Relaxed structures from a DFT study of the asymmetric 26.5° grain boundary (7 -12 4)/(-13 -6 2) (Σ19) in fcc Ir

They can include metastable forms and reference structures, such as a clean host or a free molecule. Learned potentials proposed many of the starting structures, and made any amorphous part.

A form of the boundary (Ir233), relaxed in r2SCAN:
233
Lattice="6.0794 0 0.0029 1.2159 17.5779 0.0171 0.6483 5.0917 31.7867" pbc="T T T"
Ir 3.04 0 0
Ir 6.081 6.517 0.119
Ir 3.03 13.035 0.25
Ir 4.863 1.964 0.431
Ir 1.825 8.489 0.53
Ir 4.877 15.032 0.655
Ir 0.605 3.93 0.788
Ir 3.641 10.467 0.948
Ir 6.689 16.983 1.075
Ir 2.43 5.913 1.189
Ir 5.471 12.459 1.316
Ir 1.214 1.37 1.476
Ir 4.258 7.901 1.591
Ir 1.222 14.437 1.732
Ir 3.044 3.352 1.863
Ir 6.076 9.88 1.987
Ir 3.044 16.398 2.126
Ir 4.877 5.343 2.252
Ir 1.817 11.867 2.39
Ir 3.645 0.783 2.545
Ir 0.604 7.316 2.641
Ir 3.67 13.851 2.753
Ir 5.468 2.761 2.935
Ir 2.413 9.291 3.052
Ir 5.464 15.815 3.23
Ir 1.21 4.753 3.307
Ir 4.275 11.281 3.453
Ir 7.299 17.769 3.626
Ir 3.039 6.727 3.691
Ir 6.059 13.253 3.862
Ir 1.827 2.2 3.985
Ir 4.858 8.706 4.104
Ir 1.794 15.239 4.247
Ir 3.713 4.15 4.388
Ir 6.673 10.7 4.522
Ir 3.615 17.193 4.702
Ir 5.495 6.15 4.812
Ir 2.47 12.705 4.809
Ir 4.255 1.567 5.111
Ir 1.181 8.108 5.169
Ir 4.202 14.629 5.269
Ir 6.089 3.612 5.458
Ir 3.037 10.097 5.545
Ir 1.862 5.476 5.737
Ir 6.024 16.606 5.893
Ir 0.594 1.078 6.037
Ir 4.929 12.037 6.036
Ir 3.568 7.54 6.263
Ir 2.519 3.004 6.447
Ir 5.37 9.419 6.626
Ir 1.714 14.359 6.659
Ir 4.266 4.973 6.897
Ir 1.488 11.705 6.893
Ir 5.488 14.276 7.347
Ir 3.822 17.81 7.282
Ir 1.6 9.182 7.561
Ir 4.884 1.336 7.865
Ir 1.628 6.526 7.902
Ir 5.351 7.022 8.042
Ir 3.633 10.788 8.118
Ir 3.136 15.431 8.296
Ir 1.191 2.422 8.44
Ir 5.917 11.976 8.689
Ir 5.533 16.498 8.791
Ir 3.658 3.555 8.92
Ir 2.382 12.945 9.14
Ir 3.175 8.183 9.203
Ir 6.106 4.707 9.297
Ir 1.868 17.567 9.297
Ir 5.563 9.35 9.479
Ir 4.863 14.073 9.785
Ir 4.275 18.68 9.847
Ir 2.488 5.727 10.063
Ir 1.832 10.436 10.082
Ir 1.281 15.123 10.223
Ir 5.466 2.224 10.346
Ir 4.949 6.86 10.56
Ir 4.236 11.537 10.638
Ir 3.666 16.228 10.803
Ir 1.83 3.295 10.873
Ir 1.26 7.969 11.058
Ir 6.699 12.64 11.154
Ir 6.099 17.312 11.285
Ir 4.306 4.388 11.414
Ir 3.68 9.078 11.587
Ir 3.047 13.721 11.709
Ir 2.43 18.404 11.842
Ir 0.658 5.471 11.968
Ir 6.094 10.158 12.074
Ir 5.507 14.837 12.245
Ir 4.877 19.493 12.378
Ir 3.085 6.58 12.506
Ir 2.444 11.249 12.643
Ir 1.853 15.915 12.765
Ir 6.108 3.003 12.897
Ir 5.508 7.679 13.032
Ir 4.896 12.343 13.151
Ir 4.289 17.012 13.315
Ir 2.482 4.091 13.427
Ir 1.86 8.767 13.568
Ir 1.233 13.433 13.7
Ir 6.707 18.105 13.829
Ir 4.908 5.191 13.955
Ir 4.29 9.865 14.106
Ir 3.674 14.518 14.233
Ir 3.063 19.191 14.35
Ir 1.25 6.275 14.482
Ir 6.709 10.951 14.626
Ir 6.106 15.623 14.771
Ir 4.286 2.711 14.895
Ir 3.684 7.372 15.038
Ir 3.064 12.043 15.147
Ir 2.452 16.707 15.283
Ir 0.64 3.799 15.422
Ir 6.109 8.472 15.555
Ir 5.498 13.139 15.705
Ir 4.887 17.809 15.824
Ir 3.072 4.891 15.958
Ir 2.461 9.56 16.077
Ir 1.849 14.228 16.227
Ir 7.318 18.901 16.359
Ir 5.507 5.993 16.498
Ir 4.895 10.656 16.635
Ir 4.274 15.328 16.743
Ir 3.672 19.988 16.886
Ir 1.852 7.076 17.01
Ir 1.249 11.749 17.156
Ir 6.708 16.425 17.3
Ir 4.895 3.509 17.431
Ir 4.285 8.181 17.549
Ir 3.669 12.834 17.676
Ir 3.051 17.508 17.827
Ir 1.252 4.595 17.952
Ir 6.726 9.267 18.082
Ir 6.099 13.932 18.214
Ir 5.476 18.608 18.355
Ir 3.67 5.687 18.467
Ir 3.062 10.357 18.63
Ir 2.451 15.021 18.749
Ir 1.85 19.697 18.885
Ir 6.105 6.785 19.016
Ir 5.515 11.451 19.139
Ir 4.873 16.12 19.276
Ir 3.082 3.207 19.404
Ir 2.452 7.863 19.537
Ir 1.864 12.541 19.708
Ir 7.301 17.229 19.814
Ir 5.529 4.296 19.94
Ir 4.912 8.978 20.072
Ir 4.279 13.621 20.194
Ir 3.653 18.311 20.368
Ir 1.859 5.388 20.497
Ir 1.259 10.06 20.628
Ir 6.699 14.731 20.724
Ir 6.129 19.404 20.908
Ir 4.292 6.471 20.979
Ir 3.723 11.162 21.143
Ir 3.01 15.84 21.222
Ir 2.493 20.475 21.436
Ir 6.678 7.576 21.558
Ir 6.127 12.264 21.7
Ir 5.471 16.973 21.718
Ir 3.684 4.019 21.935
Ir 3.095 8.627 21.997
Ir 2.396 13.349 22.303
Ir 6.091 5.133 22.485
Ir 1.852 17.992 22.484
Ir 5.577 9.755 22.642
Ir 4.783 14.517 22.579
Ir 4.301 19.144 22.862
Ir 2.426 6.202 22.99
Ir 2.042 10.723 23.092
Ir 6.767 20.278 23.342
Ir 4.822 7.269 23.486
Ir 4.326 11.912 23.663
Ir 2.607 15.677 23.739
Ir 6.331 16.174 23.88
Ir 3.075 21.363 23.917
Ir 6.359 13.518 24.22
Ir 2.471 8.424 24.435
Ir 4.137 4.889 24.5
Ir 6.47 10.995 24.888
Ir 3.692 17.726 24.884
Ir 6.244 8.341 25.123
Ir 2.588 13.281 25.156
Ir 5.44 19.695 25.334
Ir 4.391 15.16 25.519
Ir 3.029 10.662 25.745
Ir 7.364 21.621 25.745
Ir 1.934 6.094 25.888
Ir 6.097 17.224 26.044
Ir 4.921 12.603 26.236
Ir 1.87 19.088 26.324
Ir 3.757 8.07 26.512
Ir 6.777 14.592 26.612
Ir 3.704 21.133 26.67
Ir 5.488 9.994 26.973
Ir 2.464 16.55 26.969
Ir 4.343 5.507 27.08
Ir 1.285 12 27.259
Ir 4.245 18.55 27.393
Ir 6.164 7.46 27.534
Ir 3.1 13.994 27.678
Ir 6.131 20.5 27.796
Ir 1.9 9.447 27.919
Ir 4.919 15.972 28.091
Ir 0.66 4.931 28.155
Ir 3.684 11.419 28.329
Ir 6.749 17.947 28.475
Ir 2.494 6.884 28.552
Ir 5.545 13.408 28.729
Ir 2.49 19.938 28.846
Ir 4.288 8.848 29.028
Ir 7.355 15.384 29.14
Ir 4.314 21.916 29.237
Ir 6.142 10.833 29.391
Ir 3.082 17.357 29.53
Ir 4.915 6.302 29.656
Ir 1.883 12.82 29.794
Ir 4.915 19.348 29.919
Ir 6.737 8.262 30.049
Ir 3.7 14.799 30.19
Ir 6.745 21.329 30.305
Ir 2.488 10.241 30.466
Ir 5.528 16.786 30.593
Ir 1.269 5.716 30.706
Ir 4.317 12.233 30.834
Ir 7.354 18.77 30.993
Ir 3.082 7.668 31.126
Ir 6.133 14.211 31.252
Ir 3.095 20.736 31.351
Ir 4.928 9.664 31.532
Ir 1.877 16.183 31.663

A form of the boundary (Ir231), relaxed in r2SCAN:
231
Lattice="6.0794 0 0.0009 1.2159 17.5779 0.002 0.2673 5.6337 31.5805" pbc="T T T"
Ir 3.04 0 0
Ir 6.088 6.525 0.142
Ir 3.027 13.032 0.223
Ir 4.867 1.974 0.448
Ir 1.828 8.492 0.534
Ir 4.867 15.022 0.641
Ir 0.611 3.939 0.807
Ir 3.641 10.463 0.928
Ir 6.685 16.984 1.068
Ir 2.432 5.918 1.196
Ir 5.461 12.441 1.318
Ir 1.213 1.379 1.48
Ir 4.261 7.909 1.609
Ir 1.21 14.428 1.709
Ir 3.039 3.354 1.89
Ir 6.082 9.876 1.986
Ir 3.027 16.388 2.09
Ir 4.889 5.343 2.274
Ir 1.812 11.867 2.371
Ir 3.637 0.783 2.532
Ir 0.626 7.326 2.659
Ir 3.65 13.831 2.736
Ir 5.475 2.761 2.955
Ir 2.423 9.294 3.057
Ir 5.449 15.806 3.189
Ir 1.215 4.752 3.341
Ir 4.269 11.271 3.447
Ir 7.288 17.773 3.618
Ir 3.061 6.732 3.701
Ir 6.047 13.26 3.839
Ir 1.808 2.195 4.014
Ir 4.883 8.71 4.129
Ir 1.783 15.234 4.211
Ir 3.72 4.172 4.402
Ir 6.704 10.68 4.538
Ir 3.597 17.176 4.626
Ir 5.518 6.151 4.798
Ir 2.437 12.68 4.829
Ir 4.227 1.542 5.072
Ir 1.196 8.136 5.227
Ir 4.156 14.634 5.227
Ir 6.121 3.601 5.584
Ir 3.062 10.109 5.575
Ir 1.893 5.534 5.76
Ir 6.037 16.583 5.79
Ir 4.892 12.106 6.004
Ir 1.736 18.591 6.114
Ir 3.587 7.597 6.231
Ir 2.623 3.033 6.469
Ir 1.637 14.314 6.634
Ir 5.492 9.59 6.659
Ir 4.32 5.063 6.893
Ir 1.358 11.583 6.889
Ir 3.925 17.903 7.063
Ir 5.418 14.427 7.314
Ir 4.7 1.762 7.776
Ir 1.453 6.846 7.757
Ir 3.52 10.941 8.044
Ir 5.245 7.304 8.053
Ir 2.998 15.641 8.168
Ir 0.969 2.785 8.3
Ir 5.762 12.146 8.634
Ir 5.384 16.692 8.724
Ir 3.46 3.838 8.924
Ir 2.918 8.491 8.972
Ir 2.212 13.137 9.043
Ir 1.707 17.853 9.116
Ir 5.905 4.976 9.22
Ir 5.334 9.584 9.454
Ir 4.689 14.3 9.702
Ir 4.102 18.937 9.7
Ir 2.266 6.002 9.956
Ir 1.641 10.682 9.964
Ir 1.132 15.374 10.088
Ir 5.293 2.48 10.282
Ir 4.69 7.135 10.485
Ir 4.053 11.783 10.561
Ir 3.488 16.483 10.679
Ir 1.617 3.562 10.786
Ir 1.068 8.238 10.933
Ir 6.517 12.9 11.067
Ir 5.937 17.563 11.166
Ir 4.088 4.659 11.352
Ir 3.462 9.328 11.462
Ir 2.866 13.962 11.613
Ir 2.254 18.663 11.711
Ir 0.43 5.75 11.861
Ir 5.903 10.413 11.987
Ir 5.32 15.097 12.143
Ir 4.681 19.75 12.271
Ir 2.869 6.836 12.418
Ir 2.253 11.503 12.546
Ir 1.675 16.173 12.647
Ir 5.908 3.266 12.807
Ir 5.308 7.94 12.938
Ir 4.712 12.599 13.068
Ir 4.111 17.274 13.19
Ir 2.273 4.352 13.33
Ir 1.662 9.023 13.461
Ir 1.041 13.695 13.6
Ir 6.519 18.363 13.72
Ir 4.703 5.453 13.877
Ir 4.096 10.118 14.005
Ir 3.485 14.779 14.121
Ir 2.87 19.449 14.244
Ir 1.044 6.533 14.397
Ir 6.515 11.207 14.53
Ir 5.921 15.879 14.664
Ir 4.088 2.966 14.796
Ir 3.483 7.629 14.941
Ir 2.868 12.299 15.043
Ir 2.265 16.967 15.162
Ir 0.44 4.057 15.328
Ir 5.907 8.727 15.46
Ir 5.305 13.399 15.606
Ir 4.7 18.065 15.714
Ir 2.867 5.15 15.866
Ir 2.262 9.816 15.974
Ir 1.66 14.488 16.12
Ir 7.128 19.158 16.252
Ir 5.303 6.248 16.418
Ir 4.7 10.916 16.537
Ir 4.085 15.586 16.639
Ir 3.48 20.249 16.783
Ir 1.646 7.335 16.916
Ir 1.053 12.007 17.05
Ir 6.524 16.682 17.183
Ir 4.697 3.766 17.336
Ir 4.082 8.436 17.459
Ir 3.472 13.097 17.575
Ir 2.865 17.762 17.703
Ir 1.048 4.852 17.86
Ir 6.527 9.52 17.98
Ir 5.905 14.192 18.119
Ir 5.294 18.863 18.25
Ir 3.456 5.941 18.39
Ir 2.856 10.616 18.512
Ir 2.259 15.274 18.642
Ir 1.659 19.949 18.773
Ir 5.893 7.041 18.933
Ir 5.315 11.712 19.034
Ir 4.698 16.379 19.162
Ir 2.887 3.465 19.309
Ir 2.247 8.118 19.437
Ir 1.664 12.802 19.593
Ir 7.138 17.464 19.719
Ir 5.313 4.552 19.869
Ir 4.701 9.253 19.967
Ir 4.105 13.886 20.118
Ir 3.479 18.556 20.228
Ir 1.63 5.652 20.414
Ir 1.051 10.315 20.513
Ir 6.499 14.977 20.647
Ir 5.951 19.653 20.793
Ir 4.079 6.732 20.901
Ir 3.514 11.432 21.019
Ir 2.878 16.08 21.094
Ir 2.275 20.735 21.298
Ir 6.435 7.841 21.492
Ir 5.927 12.533 21.615
Ir 5.301 17.213 21.624
Ir 3.465 4.278 21.88
Ir 2.879 8.915 21.878
Ir 2.233 13.631 22.126
Ir 1.662 18.239 22.359
Ir 5.86 5.362 22.464
Ir 5.355 10.078 22.537
Ir 4.649 14.723 22.608
Ir 4.107 19.377 22.656
Ir 2.184 6.523 22.855
Ir 1.806 11.069 22.946
Ir 6.599 20.43 23.28
Ir 4.57 7.574 23.412
Ir 4.048 12.274 23.536
Ir 2.323 15.911 23.527
Ir 6.115 16.369 23.823
Ir 2.867 21.453 23.803
Ir 2.15 8.788 24.266
Ir 3.642 5.312 24.517
Ir 6.209 11.631 24.691
Ir 3.247 18.152 24.687
Ir 5.931 8.901 24.946
Ir 2.075 13.625 24.92
Ir 4.945 20.182 25.11
Ir 3.98 15.618 25.349
Ir 5.831 4.623 25.466
Ir 2.676 11.109 25.576
Ir 1.531 6.632 25.79
Ir 5.674 17.681 25.82
Ir 4.505 13.106 26.004
Ir 1.446 19.614 25.996
Ir 3.412 8.581 26.353
Ir 6.371 15.079 26.353
Ir 3.341 21.673 26.508
Ir 5.13 10.535 26.751
Ir 2.049 17.064 26.782
Ir 3.97 6.039 26.954
Ir 0.863 12.535 27.041
Ir 3.847 19.043 27.178
Ir 5.784 7.981 27.369
Ir 2.684 14.505 27.451
Ir 5.76 21.02 27.566
Ir 1.521 9.954 27.741
Ir 4.507 16.483 27.879
Ir 0.279 5.442 27.962
Ir 3.299 11.944 28.133
Ir 6.352 18.463 28.238
Ir 2.118 7.409 28.39
Ir 5.145 13.921 28.522
Ir 2.093 20.454 28.625
Ir 3.917 9.384 28.844
Ir 6.941 15.889 28.92
Ir 3.931 22.432 29.047
Ir 5.756 11.348 29.209
Ir 2.678 17.872 29.306
Ir 4.54 6.827 29.489
Ir 1.485 13.339 29.594
Ir 4.528 19.86 29.69
Ir 6.357 8.787 29.87
Ir 3.307 15.306 29.971
Ir 6.354 21.836 30.1
Ir 2.107 10.774 30.262
Ir 5.135 17.297 30.384
Ir 0.883 6.23 30.511
Ir 3.927 12.752 30.652
Ir 6.956 19.276 30.773
Ir 2.7 8.192 30.939
Ir 5.74 14.723 31.046
Ir 2.701 21.241 31.132
Ir 4.54 10.183 31.357
Ir 1.479 16.69 31.438

A form of the boundary (Ir248), relaxed in r2SCAN:
248
Lattice="6.0794 0 0.0053 1.2159 17.5779 0.0023 2.0174 7.3847 33.7567" pbc="T T T"
Ir 5.169 12.041 0.08
Ir 0.912 0.993 0.217
Ir 3.954 7.511 0.331
Ir 6.999 14.024 0.454
Ir 2.732 2.961 0.583
Ir 5.777 9.479 0.755
Ir 2.74 16.005 0.856
Ir 4.56 4.944 1.005
Ir 1.528 11.463 1.138
Ir 3.35 0.394 1.259
Ir 6.384 6.914 1.406
Ir 3.348 13.427 1.517
Ir 5.156 2.366 1.675
Ir 2.123 8.885 1.802
Ir 5.17 15.407 1.942
Ir 0.914 4.353 2.05
Ir 3.949 10.863 2.197
Ir 6.997 17.381 2.33
Ir 2.727 6.324 2.449
Ir 5.784 12.852 2.588
Ir 1.523 1.788 2.717
Ir 4.551 8.294 2.859
Ir 1.535 14.832 2.969
Ir 3.338 3.761 3.115
Ir 6.384 10.279 3.265
Ir 3.336 16.81 3.397
Ir 5.154 5.73 3.517
Ir 2.125 12.255 3.662
Ir 3.947 1.205 3.792
Ir 0.904 7.708 3.946
Ir 3.938 14.253 4.039
Ir 5.804 3.18 4.191
Ir 2.714 9.694 4.326
Ir 5.791 16.215 4.428
Ir 1.519 5.152 4.619
Ir 4.58 11.704 4.685
Ir 1.531 18.187 4.852
Ir 3.299 7.107 4.975
Ir 6.457 13.653 5.114
Ir 2.124 2.606 5.25
Ir 5.157 9.109 5.375
Ir 3.964 4.49 5.579
Ir 2.157 15.677 5.61
Ir 7.008 11.075 5.842
Ir 3.976 17.62 5.913
Ir 5.685 6.527 6.048
Ir 2.742 13.111 6.174
Ir 4.575 2.016 6.289
Ir 1.41 8.44 6.539
Ir 4.602 14.988 6.475
Ir 3.405 10.561 6.724
Ir 6.432 3.918 6.759
Ir 6.338 17.059 7.027
Ir 5.203 12.526 7.127
Ir 3.779 8.08 7.344
Ir 2.149 18.937 7.313
Ir 6.946 14.464 7.619
Ir 3.58 5.477 7.754
Ir 1.22 6.036 7.962
Ir 5.629 9.842 7.972
Ir 4.471 18.838 8.356
Ir 2.186 16.392 8.642
Ir 1.881 10.812 8.663
Ir 4.551 16.032 8.715
Ir 5.455 2.604 8.888
Ir 1.93 3.653 9.117
Ir 5.06 7.074 9.168
Ir 4.294 11.822 9.266
Ir 1.343 8.295 9.423
Ir 6.77 12.952 9.647
Ir 6.228 17.647 9.838
Ir 4.358 4.698 9.996
Ir 3.76 9.323 9.972
Ir 3.14 14.12 10.094
Ir 2.534 18.756 10.24
Ir 6.882 5.803 10.473
Ir 6.167 10.48 10.58
Ir 5.599 15.116 10.756
Ir 4.934 19.827 10.805
Ir 3.155 6.917 11.001
Ir 2.489 11.601 11.102
Ir 1.948 16.272 11.231
Ir 6.204 3.343 11.34
Ir 5.595 8.013 11.52
Ir 4.948 12.683 11.62
Ir 4.352 17.354 11.732
Ir 2.55 4.407 11.911
Ir 1.928 9.107 12.006
Ir 7.413 13.779 12.129
Ir 6.794 18.449 12.295
Ir 4.989 5.52 12.439
Ir 4.338 10.184 12.567
Ir 3.753 14.866 12.669
Ir 3.142 19.529 12.817
Ir 1.336 6.623 12.966
Ir 6.773 11.288 13.105
Ir 6.194 15.96 13.204
Ir 4.383 3.035 13.354
Ir 3.769 7.711 13.497
Ir 3.15 12.377 13.624
Ir 2.54 17.055 13.735
Ir 6.809 4.138 13.888
Ir 6.193 8.808 14.037
Ir 5.59 13.474 14.15
Ir 4.978 18.139 14.281
Ir 3.16 5.231 14.415
Ir 2.529 9.899 14.552
Ir 1.946 14.563 14.667
Ir 7.41 19.233 14.826
Ir 5.587 6.319 14.967
Ir 4.966 10.989 15.081
Ir 4.372 15.657 15.185
Ir 3.763 20.325 15.336
Ir 1.934 7.415 15.487
Ir 7.405 12.085 15.615
Ir 6.794 16.744 15.743
Ir 4.978 3.845 15.886
Ir 4.365 8.509 16.01
Ir 3.765 13.179 16.148
Ir 3.148 17.838 16.27
Ir 1.329 4.934 16.411
Ir 6.797 9.606 16.561
Ir 6.196 14.272 16.68
Ir 5.582 18.936 16.8
Ir 3.761 6.029 16.954
Ir 3.147 10.693 17.075
Ir 2.545 15.359 17.194
Ir 8.013 20.031 17.343
Ir 6.194 7.127 17.484
Ir 5.577 11.786 17.606
Ir 4.978 16.456 17.744
Ir 4.364 21.12 17.868
Ir 2.548 8.221 18.012
Ir 1.937 12.88 18.139
Ir 7.409 17.55 18.268
Ir 5.579 4.64 18.419
Ir 4.971 9.308 18.569
Ir 4.376 13.976 18.674
Ir 3.755 18.645 18.788
Ir 1.932 5.732 18.928
Ir 7.397 10.402 19.088
Ir 6.813 15.066 19.203
Ir 6.182 19.734 19.34
Ir 4.365 6.826 19.474
Ir 3.752 11.491 19.604
Ir 3.15 16.157 19.718
Ir 2.534 20.827 19.867
Ir 6.802 7.91 20.02
Ir 6.192 12.588 20.131
Ir 5.573 17.254 20.257
Ir 4.959 21.93 20.4
Ir 3.148 9.005 20.55
Ir 2.569 13.677 20.65
Ir 8.007 18.342 20.789
Ir 6.2 5.436 20.937
Ir 5.589 10.099 21.085
Ir 5.005 14.781 21.188
Ir 4.353 19.445 21.316
Ir 2.548 6.516 21.46
Ir 1.929 11.186 21.625
Ir 7.414 15.858 21.749
Ir 6.792 20.558 21.844
Ir 4.99 7.611 22.022
Ir 4.395 12.282 22.135
Ir 3.747 16.952 22.234
Ir 3.138 21.622 22.415
Ir 7.394 8.693 22.523
Ir 6.853 13.364 22.653
Ir 6.187 18.048 22.754
Ir 4.408 5.138 22.95
Ir 3.743 9.849 22.998
Ir 3.175 14.485 23.174
Ir 2.46 19.162 23.282
Ir 6.808 6.209 23.515
Ir 6.202 10.845 23.661
Ir 5.582 15.642 23.782
Ir 4.984 20.267 23.758
Ir 3.114 7.318 23.917
Ir 2.572 12.013 24.107
Ir 8 16.67 24.332
Ir 5.048 13.143 24.488
Ir 4.282 17.891 24.586
Ir 7.412 21.312 24.637
Ir 3.888 22.361 24.866
Ir 4.792 8.933 25.039
Ir 7.156 8.573 25.112
Ir 7.461 14.153 25.092
Ir 4.871 6.127 25.398
Ir 3.714 15.123 25.782
Ir 8.123 18.929 25.793
Ir 5.762 19.488 26
Ir 2.396 10.501 26.135
Ir 7.193 6.028 26.441
Ir 5.564 16.885 26.41
Ir 4.139 12.439 26.627
Ir 3.004 7.906 26.728
Ir 5.938 14.404 27.03
Ir 2.91 21.047 26.995
Ir 7.933 16.525 27.215
Ir 4.74 9.977 27.279
Ir 4.767 22.949 27.466
Ir 6.6 11.854 27.581
Ir 3.658 18.438 27.706
Ir 5.367 7.345 27.841
Ir 2.334 13.89 27.913
Ir 7.185 9.288 28.144
Ir 5.378 20.475 28.175
Ir 4.185 15.856 28.38
Ir 7.218 22.359 28.504
Ir 2.885 11.312 28.64
Ir 6.043 17.858 28.779
Ir 7.811 6.778 28.903
Ir 4.763 13.261 29.07
Ir 7.823 19.813 29.135
Ir 3.552 8.75 29.326
Ir 6.628 15.271 29.428
Ir 3.539 21.785 29.563
Ir 5.404 10.712 29.716
Ir 8.438 17.257 29.809
Ir 5.395 23.76 29.963
Ir 7.217 12.71 30.092
Ir 4.188 19.235 30.237
Ir 6.006 8.155 30.358
Ir 2.958 14.686 30.49
Ir 6.004 21.204 30.639
Ir 7.807 10.133 30.785
Ir 4.792 16.671 30.895
Ir 7.819 23.177 31.038
Ir 3.558 12.113 31.167
Ir 6.615 18.641 31.306
Ir 2.345 7.584 31.424
Ir 5.394 14.102 31.557
Ir 8.428 20.612 31.704
Ir 4.173 9.558 31.812
Ir 7.219 16.08 31.953
Ir 4.186 22.599 32.08
Ir 5.994 11.538 32.237
Ir 2.959 18.051 32.349
Ir 5.992 24.571 32.495
Ir 7.814 13.502 32.616
Ir 4.782 20.021 32.75
Ir 6.602 8.959 32.899
Ir 3.565 15.486 32.999
Ir 6.61 22.004 33.171
Ir 2.344 10.94 33.301
Ir 5.388 17.454 33.424
Ir 8.43 23.972 33.538
Ir 4.173 12.924 33.674
